Relaxed structures from a DFT study of Ru substituting for Al at the Σ5 (210)[001] symmetric tilt grain boundary in CsCl-type RuAl

They can include metastable forms and reference structures, such as a clean host or a free molecule. Learned potentials proposed many of the starting structures, and made any amorphous part.

A periodic cell (Al101Ru103), relaxed in r2SCAN with the first 36 atoms held:
204
Lattice="8.9491 0 0 0 13.3405 0 0 0 23.1187" pbc="T T T"
Al 1.492 8.792 0.239
Al 4.475 8.792 0.239
Al 7.458 8.792 0.239
Ru 0 10.866 0.193
Ru 2.983 10.866 0.193
Ru 5.966 10.866 0.193
Al 1.492 2.019 0.323
Al 4.475 2.019 0.323
Al 7.458 2.019 0.323
Ru 0 4.009 0.529
Ru 2.983 4.009 0.529
Ru 5.966 4.009 0.529
Al 1.492 5.805 1.626
Al 4.475 5.805 1.626
Al 7.458 5.805 1.626
Al 1.492 12.457 1.63
Al 4.475 12.457 1.63
Al 7.458 12.457 1.63
Ru 0 7.885 1.984
Ru 2.983 7.885 1.984
Ru 5.966 7.885 1.984
Al 1.492 3.628 21.249
Al 4.475 3.628 21.249
Al 7.458 3.628 21.249
Ru 0 8.159 21.508
Ru 2.983 8.159 21.508
Ru 5.966 8.159 21.508
Ru 0 1.497 21.608
Ru 2.983 1.497 21.608
Ru 5.966 1.497 21.608
Al 1.492 12.789 22.153
Al 4.475 12.789 22.153
Al 7.458 12.789 22.153
Ru 1.492 6.187 22.344
Ru 4.475 6.187 22.344
Ru 7.458 6.187 22.344
Ru 0 1.169 2.054
Ru 2.983 1.168 2.054
Ru 5.966 1.168 2.054
Al 1.492 3.219 2.714
Al 4.475 3.219 2.716
Al 7.457 3.219 2.716
Al 1.492 9.862 2.737
Al 4.475 9.863 2.735
Al 7.458 9.863 2.735
Ru 0 5.167 3.465
Ru 2.983 5.167 3.465
Ru 5.966 5.167 3.463
Ru 0.001 11.8 3.46
Ru 2.983 11.8 3.46
Ru 5.966 11.8 3.455
Al 1.492 0.49 4.1
Al 4.476 0.491 4.1
Al 7.456 0.49 4.099
Al 1.491 7.204 4.056
Al 4.473 7.202 4.056
Al 7.46 7.202 4.056
Ru 0.001 2.487 4.708
Ru 2.982 2.487 4.707
Ru 5.966 2.489 4.708
Ru 2.985 9.176 4.723
Ru 5.966 9.168 4.717
Ru 8.947 9.176 4.723
Al 1.491 4.457 5.449
Al 4.474 4.457 5.447
Al 7.458 4.457 5.447
Al 1.492 11.113 5.515
Al 4.49 11.12 5.503
Al 7.442 11.119 5.502
Ru 5.966 6.506 6.047
Ru 2.984 6.508 6.053
Ru 8.947 6.507 6.053
Ru 2.985 13.125 6.084
Ru 5.966 13.138 6.087
Ru 8.948 13.124 6.083
Al 1.491 1.813 6.704
Al 4.466 1.813 6.7
Al 7.466 1.813 6.7
Al 1.491 8.502 6.685
Al 4.469 8.503 6.683
Al 7.463 8.503 6.683
Ru 0 3.789 7.441
Ru 2.983 3.788 7.441
Ru 5.966 3.78 7.434
Ru 0.011 10.405 7.562
Ru 2.97 10.405 7.563
Ru 5.966 10.389 7.554
Al 1.492 5.793 7.956
Al 4.486 5.786 7.956
Al 7.445 5.786 7.955
Al 1.491 12.485 8.047
Al 4.474 12.483 8.041
Al 7.458 12.483 8.041
Ru 0 1.167 8.74
Ru 2.983 1.167 8.74
Ru 5.966 1.177 8.727
Ru 2.986 7.764 8.761
Ru 5.966 7.785 8.769
Ru 8.946 7.763 8.761
Al 1.491 3.104 9.468
Al 4.464 3.103 9.466
Al 7.469 3.103 9.466
Ru 1.49 9.636 9.678
Al 4.426 9.707 9.682
Al 7.506 9.707 9.682
Ru 0.007 5.229 9.962
Ru 2.977 5.229 9.962
Ru 5.967 5.191 9.952
Ru 5.966 11.835 10.043
Ru 2.989 11.85 10.048
Ru 8.943 11.85 10.048
Al 1.492 0.554 10.607
Al 4.489 0.57 10.603
Al 7.443 0.57 10.603
Ru 4.504 7.203 10.759
Ru 7.426 7.203 10.76
Ru 1.492 7.294 10.755
Ru 0 2.484 11.766
Ru 2.982 2.485 11.765
Ru 5.965 2.489 11.769
Al 1.491 4.558 11.802
Al 4.469 4.563 11.798
Al 7.464 4.563 11.798
Al 1.492 11.298 11.865
Al 4.485 11.334 11.89
Al 7.447 11.334 11.89
Ru 0.003 9.331 12.096
Ru 2.98 9.33 12.095
Ru 5.966 9.332 12.124
Al 1.491 0.88 13.197
Al 4.473 0.879 13.197
Al 7.458 0.879 13.197
Al 1.492 7.513 13.2
Al 4.468 7.53 13.184
Al 7.465 7.53 13.185
Ru 5.966 5.463 13.538
Ru 0.002 5.449 13.554
Ru 2.981 5.449 13.553
Ru 0.004 12.168 13.612
Ru 2.979 12.168 13.612
Ru 5.966 12.171 13.629
Al 1.491 3.47 14.292
Al 4.481 3.475 14.288
Al 7.452 3.474 14.288
Al 1.492 10.117 14.281
Al 4.474 10.123 14.289
Al 7.458 10.123 14.289
Ru 2.983 1.54 15.029
Ru 5.965 1.539 15.028
Ru 8.948 1.54 15.029
Ru 2.985 8.171 15.029
Ru 5.966 8.171 15.026
Ru 8.948 8.171 15.029
Al 1.492 6.137 15.627
Al 4.477 6.138 15.619
Al 7.455 6.138 15.62
Al 1.492 12.845 15.659
Al 4.47 12.845 15.661
Al 7.462 12.844 15.661
Ru 2.985 4.168 16.279
Ru 5.966 4.169 16.279
Ru 8.948 4.168 16.279
Ru 0.002 10.849 16.271
Ru 2.982 10.849 16.271
Ru 5.966 10.85 16.274
Al 1.492 8.877 17.012
Al 4.476 8.878 17.012
Al 7.457 8.879 17.012
Al 1.492 2.232 17.085
Al 4.475 2.23 17.085
Al 7.457 2.23 17.085
Ru 0.001 0.207 17.642
Ru 2.982 0.207 17.642
Ru 5.966 0.206 17.641
Ru 2.985 6.832 17.615
Ru 5.967 6.832 17.614
Ru 8.948 6.832 17.615
Al 1.492 4.843 18.26
Al 4.476 4.842 18.261
Al 7.458 4.842 18.261
Al 1.492 11.522 18.262
Al 4.473 11.522 18.263
Al 7.459 11.522 18.263
Ru 0.001 9.543 18.999
Ru 2.983 9.543 19
Ru 5.966 9.544 19.001
Ru 0 2.942 19.114
Ru 2.984 2.942 19.113
Ru 5.966 2.941 19.113
Al 1.492 7.517 19.527
Al 4.475 7.518 19.528
Al 7.457 7.518 19.528
Al 1.492 0.859 19.599
Al 4.475 0.858 19.599
Al 7.458 0.859 19.599
Ru 0.001 12.172 20.287
Ru 2.983 12.172 20.287
Ru 5.967 12.172 20.287
Ru 0.001 5.552 20.364
Ru 2.983 5.552 20.364
Ru 5.966 5.553 20.363
Al 1.492 10.256 21.022
Al 4.475 10.256 21.022
Al 7.458 10.256 21.022

A periodic cell (Al101Ru103), relaxed in r2SCAN with the first 36 atoms held:
204
Lattice="8.9491 0 0 0 13.3405 0 0 0 23.1187" pbc="T T T"
Al 1.492 8.792 0.239
Al 4.475 8.792 0.239
Al 7.458 8.792 0.239
Ru 0 10.866 0.193
Ru 2.983 10.866 0.193
Ru 5.966 10.866 0.193
Al 1.492 2.019 0.323
Al 4.475 2.019 0.323
Al 7.458 2.019 0.323
Ru 0 4.009 0.529
Ru 2.983 4.009 0.529
Ru 5.966 4.009 0.529
Al 1.492 5.805 1.626
Al 4.475 5.805 1.626
Al 7.458 5.805 1.626
Al 1.492 12.457 1.63
Al 4.475 12.457 1.63
Al 7.458 12.457 1.63
Ru 0 7.885 1.984
Ru 2.983 7.885 1.984
Ru 5.966 7.885 1.984
Al 1.492 3.628 21.249
Al 4.475 3.628 21.249
Al 7.458 3.628 21.249
Ru 0 8.159 21.508
Ru 2.983 8.159 21.508
Ru 5.966 8.159 21.508
Ru 0 1.497 21.608
Ru 2.983 1.497 21.608
Ru 5.966 1.497 21.608
Al 1.492 12.789 22.153
Al 4.475 12.789 22.153
Al 7.458 12.789 22.153
Ru 1.492 6.187 22.344
Ru 4.475 6.187 22.344
Ru 7.458 6.187 22.344
Ru 0 1.166 2.051
Ru 2.983 1.166 2.051
Ru 5.966 1.166 2.05
Al 1.492 3.214 2.719
Al 4.471 3.216 2.713
Al 7.461 3.216 2.714
Al 1.491 9.86 2.739
Al 4.475 9.861 2.736
Al 7.458 9.86 2.737
Ru 0.001 5.16 3.467
Ru 2.983 5.16 3.467
Ru 5.967 5.158 3.467
Ru 0 11.796 3.462
Ru 2.984 11.796 3.462
Ru 5.966 11.795 3.46
Al 1.492 0.488 4.094
Al 4.474 0.489 4.091
Al 7.459 0.489 4.091
Al 1.492 7.195 4.057
Al 4.475 7.194 4.057
Al 7.457 7.194 4.057
Ru 2.985 2.482 4.71
Ru 5.966 2.486 4.703
Ru 8.948 2.482 4.71
Ru 2.985 9.161 4.718
Ru 5.966 9.161 4.719
Ru 8.947 9.16 4.718
Al 1.491 4.441 5.463
Al 4.47 4.443 5.461
Al 7.462 4.443 5.462
Al 1.491 11.102 5.506
Al 4.476 11.1 5.515
Al 7.457 11.1 5.515
Ru 0 6.487 6.05
Ru 2.982 6.486 6.049
Ru 5.966 6.49 6.048
Ru 2.988 13.13 6.081
Ru 5.967 13.126 6.07
Ru 8.945 13.13 6.082
Al 1.492 1.799 6.692
Al 4.492 1.808 6.699
Al 7.44 1.808 6.699
Al 1.491 8.473 6.688
Al 4.479 8.48 6.694
Al 7.453 8.48 6.695
Ru 5.966 3.784 7.45
Ru 0.008 3.747 7.472
Ru 2.975 3.747 7.472
Ru 0.003 10.377 7.543
Ru 2.98 10.377 7.543
Ru 5.966 10.389 7.548
Al 1.491 5.806 7.963
Al 4.468 5.806 7.955
Al 7.465 5.806 7.956
Al 1.492 12.461 8.001
Al 4.493 12.481 8.019
Al 7.44 12.481 8.02
Ru 0.044 1.142 8.761
Ru 2.94 1.142 8.76
Ru 5.966 1.164 8.761
Ru -0.001 7.778 8.794
Ru 2.983 7.778 8.793
Ru 5.965 7.77 8.798
Al 4.473 3.079 9.483
Al 7.46 3.079 9.483
Al 1.492 3.051 9.588
Al 1.492 9.696 9.676
Al 4.498 9.688 9.686
Al 7.434 9.688 9.686
Ru 2.987 5.181 9.938
Ru 5.966 5.188 9.932
Ru 8.946 5.181 9.939
Ru 3.003 11.823 9.977
Ru 8.929 11.823 9.978
Ru 5.966 11.856 10.05
Al 4.427 0.571 10.632
Al 7.506 0.571 10.633
Ru 1.493 0.417 10.786
Ru 1.492 7.162 10.783
Ru 4.459 7.154 10.787
Ru 7.471 7.154 10.787
Ru 5.966 2.477 11.768
Al 1.492 4.642 11.81
Al 4.502 4.602 11.801
Al 7.43 4.602 11.801
Ru 2.993 2.599 11.873
Ru 8.939 2.598 11.874
Al 4.46 11.344 11.876
Al 7.472 11.344 11.876
Al 1.491 11.36 11.852
Ru 0.003 9.358 12.071
Ru 2.978 9.358 12.071
Ru 5.966 9.364 12.089
Al 1.491 0.919 13.178
Al 4.47 0.902 13.214
Al 7.461 0.902 13.215
Al 1.491 7.56 13.183
Al 4.478 7.568 13.185
Al 7.454 7.568 13.185
Ru 2.995 5.49 13.551
Ru 5.966 5.49 13.57
Ru 8.937 5.49 13.551
Ru 0.011 12.198 13.614
Ru 2.971 12.198 13.614
Ru 5.966 12.194 13.605
Al 1.492 3.491 14.252
Al 4.462 3.489 14.273
Al 7.469 3.489 14.273
Al 1.491 10.143 14.267
Al 4.47 10.15 14.271
Al 7.462 10.15 14.271
Ru 0.004 1.556 15.037
Ru 2.978 1.556 15.037
Ru 5.965 1.558 15.041
Ru 0 8.195 15.024
Ru 2.983 8.195 15.023
Ru 5.966 8.199 15.029
Al 1.492 6.156 15.611
Al 4.472 6.158 15.623
Al 7.46 6.158 15.623
Al 1.491 12.861 15.662
Al 4.472 12.856 15.656
Al 7.46 12.856 15.656
Ru 0.005 4.18 16.273
Ru 2.978 4.18 16.273
Ru 5.966 4.18 16.27
Ru 0 10.863 16.267
Ru 2.983 10.863 16.267
Ru 5.966 10.863 16.266
Al 1.492 8.892 17.009
Al 4.473 8.891 17.011
Al 7.459 8.891 17.012
Al 1.491 2.24 17.091
Al 4.472 2.242 17.087
Al 7.46 2.242 17.087
Ru 2.983 0.214 17.643
Ru 5.966 0.215 17.64
Ru 8.948 0.214 17.643
Ru 0.002 6.842 17.61
Ru 2.982 6.842 17.611
Ru 5.967 6.843 17.613
Al 1.492 4.851 18.258
Al 4.475 4.851 18.254
Al 7.458 4.851 18.254
Al 1.492 11.527 18.262
Al 4.475 11.528 18.261
Al 7.457 11.528 18.261
Ru 0 9.549 19
Ru 2.984 9.548 19
Ru 5.966 9.548 19
Ru 0 2.95 19.115
Ru 2.984 2.95 19.114
Ru 5.966 2.949 19.113
Al 1.492 7.523 19.526
Al 4.474 7.522 19.526
Al 7.459 7.522 19.526
Al 1.492 0.865 19.601
Al 4.475 0.864 19.599
Al 7.457 0.864 19.599
Ru 0 12.175 20.286
Ru 2.983 12.175 20.286
Ru 5.966 12.175 20.285
Ru 0 5.555 20.362
Ru 2.983 5.556 20.362
Ru 5.967 5.555 20.361
Al 1.492 10.258 21.021
Al 4.475 10.258 21.023
Al 7.458 10.258 21.022

A periodic cell (Al101Ru103), relaxed in r2SCAN with the first 36 atoms held:
204
Lattice="8.9491 0 0 0 13.3405 0 0 0 23.1187" pbc="T T T"
Al 1.492 8.792 0.239
Al 4.475 8.792 0.239
Al 7.458 8.792 0.239
Ru 0 10.866 0.193
Ru 2.983 10.866 0.193
Ru 5.966 10.866 0.193
Al 1.492 2.019 0.323
Al 4.475 2.019 0.323
Al 7.458 2.019 0.323
Ru 0 4.009 0.529
Ru 2.983 4.009 0.529
Ru 5.966 4.009 0.529
Al 1.492 5.805 1.626
Al 4.475 5.805 1.626
Al 7.458 5.805 1.626
Al 1.492 12.457 1.63
Al 4.475 12.457 1.63
Al 7.458 12.457 1.63
Ru 0 7.885 1.984
Ru 2.983 7.885 1.984
Ru 5.966 7.885 1.984
Al 1.492 3.628 21.249
Al 4.475 3.628 21.249
Al 7.458 3.628 21.249
Ru 0 8.159 21.508
Ru 2.983 8.159 21.508
Ru 5.966 8.159 21.508
Ru 0 1.497 21.608
Ru 2.983 1.497 21.608
Ru 5.966 1.497 21.608
Al 1.492 12.789 22.153
Al 4.475 12.789 22.153
Al 7.458 12.789 22.153
Ru 1.492 6.187 22.344
Ru 4.475 6.187 22.344
Ru 7.458 6.187 22.344
Ru 5.966 1.168 2.05
Ru 0.001 1.17 2.055
Ru 2.983 1.17 2.055
Al 1.492 3.218 2.721
Al 4.473 3.22 2.715
Al 7.459 3.219 2.715
Al 1.492 9.863 2.735
Al 4.475 9.864 2.737
Al 7.458 9.864 2.738
Ru 0.001 5.171 3.463
Ru 2.983 5.171 3.463
Ru 5.966 5.171 3.454
Ru 0.001 11.803 3.464
Ru 2.983 11.803 3.464
Ru 5.966 11.802 3.462
Al 1.492 0.5 4.097
Al 4.471 0.496 4.096
Al 7.462 0.496 4.096
Al 1.492 7.204 4.06
Al 4.476 7.206 4.057
Al 7.456 7.206 4.057
Ru 2.988 2.5 4.718
Ru 5.966 2.487 4.702
Ru 8.945 2.5 4.718
Ru 0.002 9.173 4.721
Ru 2.982 9.174 4.721
Ru 5.966 9.176 4.723
Al 1.492 4.466 5.443
Al 4.495 4.471 5.429
Al 7.437 4.471 5.429
Al 1.491 11.118 5.521
Al 4.474 11.115 5.518
Al 7.46 11.115 5.517
Ru 2.986 6.5 6.052
Ru 5.966 6.521 6.05
Ru 8.946 6.499 6.051
Ru 2.985 13.142 6.09
Ru 5.966 13.136 6.077
Ru 8.948 13.142 6.09
Al 1.492 1.827 6.69
Al 4.489 1.825 6.698
Al 7.444 1.825 6.698
Al 1.491 8.496 6.699
Al 4.465 8.498 6.695
Al 7.467 8.497 6.695
Ru 0.003 3.797 7.448
Ru 2.98 3.798 7.448
Ru 5.966 3.806 7.438
Ru 5.967 10.392 7.547
Ru 0 10.403 7.551
Ru 2.983 10.403 7.55
Al 1.491 5.843 7.962
Al 4.481 5.838 7.956
Al 7.452 5.838 7.956
Al 1.492 12.467 8.038
Al 4.497 12.458 8.038
Al 7.435 12.459 8.038
Ru 2.989 1.162 8.71
Ru 5.967 1.179 8.739
Ru 8.944 1.161 8.711
Ru 2.985 7.808 8.815
Ru 5.965 7.809 8.801
Ru 8.947 7.808 8.816
Ru 1.492 3.103 9.448
Al 4.458 3.096 9.482
Al 7.475 3.097 9.482
Al 1.492 9.74 9.686
Al 4.472 9.74 9.686
Al 7.46 9.739 9.687
Ru 3.004 5.224 9.92
Ru 5.967 5.192 9.941
Ru 8.93 5.224 9.921
Ru 0.003 11.88 10.054
Ru 2.981 11.882 10.055
Ru 5.967 11.856 10.069
Al 1.492 0.633 10.617
Al 4.478 0.569 10.612
Al 7.456 0.569 10.611
Ru 1.493 7.161 10.793
Ru 4.506 7.176 10.789
Ru 7.423 7.175 10.79
Al 1.492 4.523 11.748
Ru 5.966 2.488 11.773
Al 4.471 4.57 11.797
Al 7.462 4.57 11.797
Ru 2.995 2.47 11.891
Ru 8.937 2.47 11.89
Al 1.491 11.332 11.892
Al 4.466 11.331 11.892
Al 7.466 11.331 11.892
Ru -0.001 9.334 12.084
Ru 2.984 9.335 12.084
Ru 5.966 9.345 12.105
Al 1.491 0.846 13.224
Al 4.49 0.853 13.216
Al 7.442 0.853 13.215
Al 1.492 7.54 13.188
Al 4.474 7.533 13.192
Al 7.459 7.533 13.192
Ru 0.012 5.458 13.534
Ru 2.972 5.459 13.534
Ru 5.966 5.459 13.545
Ru 0 12.156 13.637
Ru 2.983 12.155 13.637
Ru 5.966 12.153 13.628
Al 1.492 3.446 14.246
Al 4.463 3.462 14.263
Al 7.47 3.463 14.263
Al 1.492 10.111 14.279
Al 4.476 10.11 14.282
Al 7.457 10.11 14.283
Ru 2.989 1.528 15.04
Ru 5.966 1.536 15.046
Ru 8.942 1.529 15.04
Ru 0 8.168 15.03
Ru 2.983 8.168 15.03
Ru 5.966 8.165 15.032
Al 1.492 6.131 15.612
Al 4.471 6.126 15.611
Al 7.463 6.126 15.611
Al 1.492 12.841 15.678
Al 4.477 12.837 15.673
Al 7.455 12.837 15.674
Ru 0.006 4.159 16.266
Ru 2.978 4.159 16.266
Ru 5.967 4.156 16.264
Ru 0.001 10.84 16.276
Ru 2.983 10.84 16.275
Ru 5.966 10.839 16.277
Al 1.492 8.872 17.014
Al 4.474 8.872 17.015
Al 7.459 8.872 17.015
Al 1.492 2.219 17.085
Al 4.472 2.226 17.091
Al 7.461 2.226 17.091
Ru 5.966 0.2 17.649
Ru 0 6.825 17.61
Ru 2.984 6.824 17.61
Ru 5.967 6.823 17.609
Ru 2.984 0.198 17.651
Ru 8.948 0.198 17.651
Al 4.475 4.835 18.25
Al 7.459 4.835 18.25
Al 1.492 4.837 18.255
Al 1.492 11.513 18.267
Al 4.475 11.513 18.267
Al 7.458 11.513 18.267
Ru 0.001 9.536 19.002
Ru 2.983 9.536 19.002
Ru 5.967 9.536 19.003
Ru 0.002 2.939 19.112
Ru 2.983 2.94 19.112
Ru 5.967 2.94 19.114
Al 1.492 7.511 19.526
Al 4.475 7.511 19.526
Al 7.458 7.511 19.526
Al 1.492 0.856 19.603
Al 4.475 0.857 19.604
Al 7.458 0.857 19.604
Ru 0.001 12.169 20.289
Ru 2.983 12.169 20.29
Ru 5.966 12.169 20.288
Ru 0 5.549 20.362
Ru 2.984 5.549 20.362
Ru 5.966 5.549 20.361
Al 1.492 10.254 21.023
Al 4.474 10.255 21.023
Al 7.458 10.255 21.023

A periodic cell (Al101Ru103), relaxed in r2SCAN with the first 36 atoms held:
204
Lattice="8.9491 0 0 0 13.3405 0 0 0 23.1187" pbc="T T T"
Al 1.492 8.792 0.239
Al 4.475 8.792 0.239
Al 7.458 8.792 0.239
Ru 0 10.866 0.193
Ru 2.983 10.866 0.193
Ru 5.966 10.866 0.193
Al 1.492 2.019 0.323
Al 4.475 2.019 0.323
Al 7.458 2.019 0.323
Ru 0 4.009 0.529
Ru 2.983 4.009 0.529
Ru 5.966 4.009 0.529
Al 1.492 5.805 1.626
Al 4.475 5.805 1.626
Al 7.458 5.805 1.626
Al 1.492 12.457 1.63
Al 4.475 12.457 1.63
Al 7.458 12.457 1.63
Ru 0 7.885 1.984
Ru 2.983 7.885 1.984
Ru 5.966 7.885 1.984
Al 1.492 3.628 21.249
Al 4.475 3.628 21.249
Al 7.458 3.628 21.249
Ru 0 8.159 21.508
Ru 2.983 8.159 21.508
Ru 5.966 8.159 21.508
Ru 0 1.497 21.608
Ru 2.983 1.497 21.608
Ru 5.966 1.497 21.608
Al 1.492 12.789 22.153
Al 4.475 12.789 22.153
Al 7.458 12.789 22.153
Ru 1.492 6.187 22.344
Ru 4.475 6.187 22.344
Ru 7.458 6.187 22.344
Ru 5.966 1.165 2.049
Ru 0.001 1.165 2.05
Ru 2.983 1.166 2.051
Al 1.492 3.218 2.713
Al 4.475 3.217 2.713
Al 7.458 3.217 2.713
Al 1.492 9.855 2.742
Al 4.475 9.856 2.741
Al 7.457 9.856 2.741
Ru 0 5.164 3.465
Ru 2.983 5.164 3.465
Ru 5.966 5.164 3.466
Ru 0 11.79 3.461
Ru 2.983 11.79 3.46
Ru 5.966 11.791 3.461
Al 1.492 0.489 4.09
Al 4.475 0.489 4.089
Al 7.457 0.489 4.089
Al 1.492 7.195 4.063
Al 4.476 7.195 4.062
Al 7.457 7.195 4.062
Ru 0.001 2.485 4.703
Ru 2.982 2.485 4.704
Ru 5.966 2.486 4.703
Ru 0 9.16 4.728
Ru 2.984 9.16 4.728
Ru 5.966 9.16 4.729
Al 1.492 4.455 5.448
Al 4.475 4.454 5.451
Al 7.457 4.454 5.451
Al 1.492 11.097 5.52
Al 4.476 11.097 5.52
Al 7.457 11.097 5.52
Ru 2.986 6.497 6.059
Ru 5.966 6.496 6.061
Ru 8.946 6.497 6.059
Ru -0.001 13.121 6.066
Ru 2.985 13.121 6.066
Ru 5.967 13.124 6.068
Al 1.492 1.808 6.693
Al 4.473 1.811 6.689
Al 7.459 1.811 6.689
Al 1.492 8.481 6.708
Al 4.478 8.481 6.714
Al 7.454 8.481 6.714
Ru 0.002 3.788 7.436
Ru 2.981 3.789 7.437
Ru 5.966 3.786 7.438
Ru 0 10.382 7.552
Ru 2.984 10.382 7.552
Ru 5.966 10.384 7.553
Al 1.492 5.813 7.97
Al 4.476 5.808 7.984
Al 7.457 5.808 7.984
Al 1.492 12.47 8.022
Al 4.478 12.467 8.026
Al 7.455 12.467 8.026
Ru 2.989 1.144 8.701
Ru 8.944 1.144 8.701
Ru 5.967 1.152 8.703
Ru 0.001 7.774 8.818
Ru 2.982 7.773 8.819
Ru 5.966 7.769 8.833
Al 1.492 3.051 9.448
Al 4.474 3.068 9.45
Al 7.459 3.068 9.45
Al 1.492 9.695 9.693
Al 4.479 9.695 9.698
Al 7.453 9.695 9.698
Ru 0.02 5.158 9.96
Ru 2.964 5.159 9.96
Ru 5.967 5.165 9.966
Ru 0.001 11.822 10.031
Ru 2.982 11.823 10.031
Ru 5.966 11.827 10.041
Al 1.492 0.518 10.569
Al 4.486 0.527 10.574
Al 7.448 0.527 10.574
Ru 1.49 7.124 10.801
Ru 4.447 7.12 10.808
Ru 7.485 7.121 10.807
Ru 2.987 2.398 11.65
Ru 8.946 2.398 11.65
Ru 5.966 2.467 11.728
Al 4.45 4.522 11.8
Al 7.483 4.522 11.8
Al 1.492 4.462 11.852
Al 1.492 11.335 11.882
Al 4.465 11.341 11.881
Al 7.468 11.341 11.882
Ru 0.001 9.351 12.079
Ru 2.982 9.351 12.079
Ru 5.966 9.366 12.077
Al 1.492 0.945 13.181
Al 4.474 0.899 13.18
Al 7.458 0.899 13.18
Al 1.492 7.581 13.184
Al 4.499 7.582 13.184
Al 7.434 7.582 13.184
Ru 2.989 5.522 13.546
Ru 5.966 5.466 13.524
Ru 8.945 5.522 13.546
Ru 0.003 12.209 13.616
Ru 2.981 12.209 13.617
Ru 5.966 12.19 13.6
Ru 1.492 3.454 14.252
Al 4.458 3.497 14.292
Al 7.475 3.497 14.292
Al 1.491 10.148 14.275
Al 4.475 10.151 14.272
Al 7.457 10.151 14.272
Ru 5.966 1.553 15.017
Ru 2.989 8.201 15.021
Ru 5.967 8.199 15.034
Ru 8.944 8.201 15.021
Ru 2.992 1.536 15.054
Ru 8.94 1.536 15.054
Al 1.492 6.176 15.605
Al 4.485 6.16 15.61
Al 7.448 6.16 15.61
Al 1.492 12.84 15.662
Al 4.498 12.83 15.663
Al 7.434 12.83 15.663
Ru 0.014 4.186 16.249
Ru 2.97 4.186 16.249
Ru 5.967 4.188 16.279
Ru 5.966 10.847 16.276
Ru 0 10.857 16.27
Ru 2.983 10.856 16.271
Al 1.492 8.883 17.014
Al 4.467 8.884 17.019
Al 7.466 8.884 17.019
Al 1.492 2.242 17.092
Al 4.484 2.244 17.084
Al 7.449 2.244 17.084
Ru -0.001 0.215 17.635
Ru 2.983 0.215 17.636
Ru 5.966 0.215 17.644
Ru 2.987 6.823 17.603
Ru 5.967 6.845 17.61
Ru 8.946 6.824 17.604
Al 1.492 4.849 18.264
Al 4.494 4.854 18.278
Al 7.44 4.854 18.279
Al 1.492 11.528 18.262
Al 4.474 11.529 18.264
Al 7.458 11.529 18.264
Ru 0.002 9.548 19.002
Ru 2.982 9.548 19.002
Ru 5.966 9.55 19
Ru 2.988 2.95 19.101
Ru 5.967 2.939 19.115
Ru 8.946 2.95 19.101
Al 1.492 7.519 19.52
Al 4.474 7.524 19.524
Al 7.459 7.524 19.524
Al 1.491 0.866 19.601
Al 4.472 0.86 19.599
Al 7.461 0.86 19.599
Ru 0.001 12.174 20.286
Ru 2.983 12.175 20.286
Ru 5.967 12.175 20.287
Ru 0.001 5.555 20.363
Ru 2.983 5.555 20.363
Ru 5.966 5.557 20.367
Al 1.492 10.257 21.026
Al 4.475 10.258 21.023
Al 7.458 10.257 21.022
